Relaxed crystal structures

SbAsF8 (P1), relaxed in r2SCAN+D4:
{"group": "P1", "cell": {"a": 5.864, "b": 5.068, "c": 5.494, "alpha": 86.78, "beta": 91.97, "gamma": 101.16}, "sites": [["Sb", "1a", 0, 0, 0], ["As", "1a", 0.5113, 0.4937, 0.2576], ["F", "1a", 0.1882, 0.1815, 0.2627], ["F", "1a", 0.8317, 0.782, 0.2692], ["F", "1a", 0.1805, 0.2266, 0.7723], ["F", "1a", 0.794, 0.7988, 0.7838], ["F", "1a", 0.7964, 0.2419, 0.0258], ["F", "1a", 0.2017, 0.7527, 0.007], ["F", "1a", 0.3981, 0.6745, 0.4583], ["F", "1a", 0.6227, 0.302, 0.4781]]}

SbAsF8 (P1), relaxed in rev-vdW-DF2:
{"group": "P1", "cell": {"a": 5.596, "b": 5.234, "c": 5.64, "alpha": 89.38, "beta": 90.34, "gamma": 99.26}, "sites": [["Sb", "1a", 0, 0, 0], ["As", "1a", 0.5021, 0.4984, 0.2731], ["F", "1a", 0.1616, 0.2117, 0.2628], ["F", "1a", 0.8429, 0.7806, 0.2634], ["F", "1a", 0.1704, 0.2354, 0.7813], ["F", "1a", 0.8243, 0.7705, 0.7824], ["F", "1a", 0.7427, 0.1982, 0.0182], ["F", "1a", 0.257, 0.8006, 0.0131], ["F", "1a", 0.379, 0.6811, 0.4789], ["F", "1a", 0.6249, 0.3145, 0.4831]]}

SbAsF8 (P1), relaxed in r2SCAN+D4:
{"group": "P1", "cell": {"a": 5.817, "b": 5.074, "c": 5.351, "alpha": 80.89, "beta": 90.39, "gamma": 99.94}, "sites": [["Sb", "1a", 0, 0, 0], ["As", "1a", 0.527, 0.4874, 0.2804], ["F", "1a", 0.1489, 0.1561, 0.2732], ["F", "1a", 0.8557, 0.69, 0.2706], ["F", "1a", 0.1301, 0.2961, 0.763], ["F", "1a", 0.8268, 0.8011, 0.7761], ["F", "1a", 0.7366, 0.1526, 0.0645], ["F", "1a", 0.2476, 0.8107, -0.0186], ["F", "1a", 0.4346, 0.7015, 0.4574], ["F", "1a", 0.5976, 0.2718, 0.5343]]}

AsHF6 (P1), relaxed in r2SCAN+D4:
{"group": "P1", "cell": {"a": 4.974, "b": 4.639, "c": 4.832, "alpha": 102.51, "beta": 68.83, "gamma": 114.84}, "sites": [["As", "1a", 0, 0, 0], ["F", "1a", 0.174, 0.9759, 0.2357], ["F", "1a", 0.7407, 0.9691, 0.833], ["F", "1a", 0.8495, 0.2551, 0.2781], ["F", "1a", 0.0697, 0.685, 0.7776], ["F", "1a", 0.3125, 0.2882, 0.8054], ["F", "1a", 0.6244, 0.6395, 0.2536], ["H", "1a", 0.693, 0.4777, 0.2687]]}

AsClF6 (P1), relaxed in r2SCAN+D4:
{"group": "P1", "cell": {"a": 4.792, "b": 4.913, "c": 6.347, "alpha": 83.14, "beta": 106.15, "gamma": 116.46}, "sites": [["As", "1a", 0, 0, 0], ["F", "1a", 0.2959, 0.9438, 0.1926], ["F", "1a", 0.625, 0.9527, 0.8552], ["F", "1a", 0.9976, 0.2275, 0.1805], ["F", "1a", 0.9306, 0.6779, 0.8678], ["F", "1a", 0.2168, 0.2609, 0.8428], ["F", "1a", 0.6837, 0.6166, 0.202], ["Cl", "1a", 0.7811, 0.6375, 0.4767]]}

AsClF6 (P1), relaxed in r2SCAN+D4:
{"group": "P1", "cell": {"a": 4.824, "b": 4.833, "c": 6.406, "alpha": 81.71, "beta": 83.9, "gamma": 115.3}, "sites": [["As", "1a", 0, 0, 0], ["F", "1a", 0.1731, 0.8766, 0.1854], ["F", "1a", 0.7285, 0.0235, 0.8586], ["F", "1a", 0.882, 0.1672, 0.1842], ["F", "1a", 0.0188, 0.7329, 0.8599], ["F", "1a", 0.3183, 0.3222, 0.8566], ["F", "1a", 0.5595, 0.5528, 0.1938], ["Cl", "1a", 0.4736, 0.4682, 0.4617]]}

AsHF6 (Cm), relaxed in r2SCAN+D4:
{"group": "Cm", "cell": {"a": 5.121, "b": 8.288, "c": 5.216, "beta": 118.13}, "sites": [["As", "2a", 0, 0, 0], ["H", "2a", 0.4938, 0, 0.533], ["F", "2a", 0.3852, 0, 0.2286], ["F", "2a", 0.5598, 0, 0.7452], ["F", "4b", 0.0093, 0.1441, 0.7719], ["F", "4b", 0.4382, 0.3557, 0.1972]]}

AsCl2F7 (P1), relaxed in r2SCAN+D4:
{"group": "P1", "cell": {"a": 4.862, "b": 6.522, "c": 6.951, "alpha": 85.12, "beta": 89.44, "gamma": 125.47}, "sites": [["As", "1a", 0, 0, 0], ["F", "1a", 0.3753, 0.1604, -0.1347], ["F", "1a", 1.0507, 0.2852, -0.0014], ["F", "1a", -0.0934, 0.7229, -0.0674], ["F", "1a", 0.5799, 0.8544, 0.0558], ["F", "1a", -0.1557, 1.0268, 0.6835], ["F", "1a", 1.1248, -0.0125, 0.2221], ["F", "1a", -0.0937, 0.4887, 0.5217], ["Cl", "1a", -0.0567, 0.4017, 0.311], ["Cl", "1a", 0.4592, 0.8006, 0.6171]]}

As3F13 (P1), relaxed in r2SCAN+D4:
{"group": "P1", "cell": {"a": 4.747, "b": 4.752, "c": 10.536, "alpha": 89.03, "beta": 92.23, "gamma": 79.33}, "sites": [["As", "1a", 0.067, 0.756, 0.03], ["As", "1a", 0.1772, 0.1802, 0.3467], ["As", "1a", 0.7422, 0.8773, 0.7082], ["F", "1a", 0.4134, 0.8182, 1.0373], ["F", "1a", -0.0405, -0.006, 0.1518], ["F", "1a", 0.9502, 1.0253, 0.9124], ["F", "1a", 0.3145, 0.3169, 0.4746], ["F", "1a", 0.6025, 0.76, 0.5758], ["F", "1a", 0.2711, 0.4042, 0.2311], ["F", "1a", 0.038, 0.912, 0.4144], ["F", "1a", 0.4585, 0.9315, 0.3029], ["F", "1a", 0.8419, 0.3811, 0.3336], ["F", "1a", 0.6702, 0.6278, 0.8159], ["F", "1a", 0.8669, 0.1639, 0.6492], ["F", "1a", 0.4563, 0.1076, 0.7615], ["F", "1a", 0.0844, 0.6877, 0.7103]]}

AsHF6 (P-1), relaxed in r2SCAN+D4:
{"group": "P-1", "cell": {"a": 4.935, "b": 4.939, "c": 9.335, "alpha": 84.68, "beta": 106.69, "gamma": 118.67}, "sites": [["As", "2i", 0.8315, 0.0554, 0.7371], ["F", "2i", 0.1715, 0.0395, 0.8644], ["F", "2i", 0.4635, 0.0154, 0.6461], ["F", "2i", 0.8825, 0.3086, 0.868], ["F", "2i", 0.7538, 0.7302, 0.6508], ["F", "2i", 0.047, 0.3163, 0.6321], ["F", "2i", 0.5909, 0.7333, 0.8827], ["H", "2i", 0.6823, 0.8172, 0.987]]}

AsNF8 (P1), relaxed in r2SCAN+D4:
{"group": "P1", "cell": {"a": 5.266, "b": 5.105, "c": 6.28, "alpha": 78.64, "beta": 68.77, "gamma": 106.81}, "sites": [["As", "1a", 0, 0, 0], ["F", "1a", 0.2001, 0.252, 0.0828], ["F", "1a", 0.695, 0.0618, 0.1547], ["F", "1a", 0.2784, 0.8759, -0.0712], ["F", "1a", 0.7702, 0.6789, 0.0102], ["F", "1a", 0.0926, 0.2072, 0.7181], ["N", "1a", 0.8702, 0.7017, 0.4077], ["F", "1a", 0.7605, 0.4097, 0.4577], ["F", "1a", 1.1, 0.753, 0.4657], ["F", "1a", 0.6608, 0.7422, 0.5868]]}

AsClF6 (P1), relaxed in rev-vdW-DF2:
{"group": "P1", "cell": {"a": 4.947, "b": 4.948, "c": 6.289, "alpha": 81.77, "beta": 82.88, "gamma": 114.22}, "sites": [["As", "1a", 0, 0, 0], ["F", "1a", 0.168, 0.8748, 0.1909], ["F", "1a", 0.7445, 0.0368, 0.8486], ["F", "1a", 0.8779, 0.1646, 0.1909], ["F", "1a", 0.0339, 0.747, 0.8487], ["F", "1a", 0.3173, 0.3197, 0.857], ["F", "1a", 0.5744, 0.5702, 0.1851], ["Cl", "1a", 0.4754, 0.4728, 0.4634]]}
